Relaxed surfaces of InVO4 (P-1)

Miller indices refer to the conventional cell with roughly a = 7.0 Å, b = 8.4 Å, c = 9.6 Å, alpha = 96.7°, beta = 106.6°, gamma = 101.6°. A slab's termination, or an adsorbate's site, needn't be the most stable one. Unless it was free, the lattice is the bulk crystal's, which may come from another functional.

A (01-1) slab (12 In, 48 O and 12 V atoms), relaxed in r2SCAN+rVV10:
72
Lattice="6.9112 0 0 -2.7034 11.1585 0 0 0 26.6579" pbc="T T F"
O 0.317 5.122 7.303
O 3.18 9.809 7.294
O 4.28 0.993 7.478
O 2.285 3.199 7.546
O 3.254 5.852 7.586
O 0.223 1.08 7.88
In 5.327 5.489 7.943
V 1.841 4.721 8.033
O -1.582 7.578 8.04
V 5.679 0.184 8.076
In 2.3 1.127 8.132
In 3.193 7.972 8.142
O 1.136 7.83 8.401
O -0.42 10.152 8.394
V -0.305 8.563 8.857
O 5.141 4.138 9.427
O 1.674 4.721 9.688
O 2.676 11.01 9.706
O 2.477 1.632 10.167
O 3.538 7.734 10.184
O -0.492 8.43 10.547
V 5.238 3.969 11.125
O 5.593 2.388 11.519
O 0.772 0.155 11.731
In 5.556 0.284 11.719
V 2.058 1.212 11.722
O -0.389 5.056 11.725
O 3.811 4.497 11.816
In 1.736 4.65 11.827
V 3.072 7.834 11.778
O 1.672 6.794 12.002
In -0.451 7.141 12.118
O 2.607 9.367 12.166
O 3.484 0.449 12.451
O 1.63 2.684 12.581
O 4.451 7.296 12.736
O 5.765 0.368 13.922
O 1.674 4.98 14.077
O -0.179 7.215 14.207
In 3.756 0.523 14.54
O -2.006 9.455 14.492
O 1.633 0.87 14.656
In 1.568 3.014 14.831
O -0.507 3.167 14.842
O 3.694 2.608 14.933
V 1.246 6.451 14.936
In 4.66 7.379 14.939
O 2.533 7.508 14.927
V -2.471 10.988 14.88
O 4.622 5.276 15.139
V 4.977 3.695 15.533
O 1.093 10.392 16.111
O 0.827 6.032 16.491
O 3.974 11.089 16.474
O 1.631 2.943 16.97
O 4.837 7.813 16.952
O 5.075 3.526 17.231
V 0.906 10.26 17.8
O 1.021 8.671 18.264
O -0.535 10.992 18.257
In 1.004 6.537 18.525
In -2.592 10.85 18.516
O 4.887 0.086 18.618
V 1.463 2.943 18.625
V 4.537 7.48 18.582
In 4.888 2.174 18.715
O 3.082 6.584 18.777
O 0.05 1.812 19.071
O 1.019 4.465 19.112
O -0.975 6.671 19.179
O 2.987 2.542 19.355
O 4.333 9.013 19.364

A (001) slab (12 In, 48 O and 12 V atoms), relaxed in r2SCAN+rVV10:
72
Lattice="6.9112 0 0 -1.7038 8.3151 0 0 0 31.4377" pbc="T T F"
O 4.627 1.69 7.226
O 2.712 6.535 7.254
O 2.704 3.572 7.541
O 1.685 1.086 7.84
In 6.524 1.517 7.881
V 3.169 2.165 8.07
O 4.777 7.894 8.594
V 3.248 6.894 8.702
O -0.083 5.674 9.154
In -0.119 7.699 9.171
O -0.298 2.925 9.311
O 1.96 7.869 9.505
O 3.639 5.517 9.576
O 3.521 2.339 9.803
V -0.041 4.337 10.193
O 1.518 0.432 11.032
In 3.478 4.061 11.04
O 1.399 4.277 11.018
In 3.668 0.721 11.31
O 5.592 4.474 11.401
O 5.738 0.579 11.487
V 0.28 0.551 12.317
O 3.609 2.434 12.573
O 1.673 7.449 12.662
O 3.461 5.287 12.818
O 0.49 1.916 13.27
In 5.552 5.461 13.272
O -1.354 7.485 13.316
V 2.089 6.112 13.552
O 0.669 5.066 13.688
V 3.949 2.636 14.292
O 5.304 3.76 14.5
In 0.484 3.241 14.917
O 4.433 1.192 14.957
O 2.613 6.584 15.044
O 2.594 3.21 15.076
O 0.29 4.765 16.394
O 0.308 8.139 16.362
O 0.174 1.842 16.481
In 2.419 8.108 16.52
O 4.51 7.589 16.938
V 0.657 0.398 17.145
O 2.234 6.283 17.749
V 0.814 5.237 17.886
O 4.256 3.864 18.122
O 4.117 1.118 18.168
In 4.262 5.888 18.166
O -0.558 6.062 18.62
O 1.23 3.9 18.776
O 0.997 0.6 18.864
V 4.327 2.482 19.121
O 5.78 2.454 19.95
O 4.222 6.875 20.037
In 0.939 2.313 20.127
O 3.088 2.602 20.406
O 1.503 7.072 20.419
In -0.575 7.287 20.398
V 2.944 7.012 21.245
O 1.085 0.694 21.634
O 0.943 3.48 21.933
O -0.736 5.832 21.862
O 4.905 0.109 22.126
In 3.021 3.65 22.267
O 2.986 5.675 22.284
V -0.345 4.455 22.735
O 5.037 3.455 22.844
V 1.438 0.869 23.367
In 4.994 1.517 23.557
O 2.921 1.948 23.598
O 0.198 7.777 23.896
O -0.021 1.344 24.211
O 0.191 4.814 24.183

A (011) slab (12 In, 48 O and 12 V atoms), relaxed in r2SCAN+rVV10 with the first 36 atoms held:
72
Lattice="6.9112 0 0 0.8003 13.5301 0 0 0 28.1954" pbc="T T F"
V 1.451 3.833 11.631
O 4.295 10.402 11.648
In 1.319 7.415 11.921
O 6.144 8.11 11.859
O 3.437 7.293 12.029
In 6.421 10.203 11.976
O 1.535 9.609 12.065
O 0.985 5.338 12.162
O 6.718 0.564 12.736
O 4.853 3.854 12.83
V 2.924 10.462 12.755
O 1.859 2.821 13.016
O 2.475 12.03 13.033
In 1.955 0.591 13.126
O 4.015 0.32 13.222
O 6.392 11.588 13.456
V 6.294 13.268 13.743
O 1.086 7.66 14.022
O 3.417 9.77 14.174
V 5.12 4.162 14.453
O 5.023 5.842 14.74
O 6.599 3.58 14.974
In 1.748 3.309 15.07
O 1.844 1.079 15.179
O 2.028 5.4 15.162
O 5.761 0.046 15.366
V 1.579 6.968 15.44
O 3.896 3.336 15.459
O 3.519 12.092 16.034
O 2.968 7.821 16.131
In 4.993 7.227 16.219
O 1.067 10.137 16.167
O 5.27 9.32 16.336
In 3.184 10.015 16.274
O 7.119 7.028 16.548
V 2.252 0.067 16.565
O 7.146 11.296 7.399
O 2.683 1.328 8.443
V 0.774 11.33 8.891
O 2.331 10.552 9.023
In 4.289 10.587 9.518
O 0.803 12.947 9.485
O 4.505 12.672 9.649
O 4.404 8.377 9.67
V 3.269 0.769 9.803
O 6.397 10.476 9.891
O 4.764 1.758 10.285
O 5.206 5.826 10.383
In 6.739 1.037 10.636
O 2.77 3.991 10.618
O 6.973 3.182 10.751
In 4.878 3.814 10.779
V 4.759 7.374 10.948
O 1.957 0.971 11.023
O 1.746 2.929 17.172
V 6.656 10.056 17.248
In 5.736 0.086 17.416
O 3.641 0.718 17.444
In 3.875 2.862 17.559
O 1.734 13.439 17.578
O 6.209 11.604 17.812
O 5.85 2.142 17.91
O 5.017 6.954 18.304
V 0.434 3.13 18.393
O 6.909 4.758 18.546
O 7.01 9.053 18.526
O 3.7 4.483 18.711
In 7.125 6.843 18.677
O 2.173 6.878 19.172
V 3.729 6.1 19.305
O 1.02 2.572 19.752
O 4.269 6.134 20.796
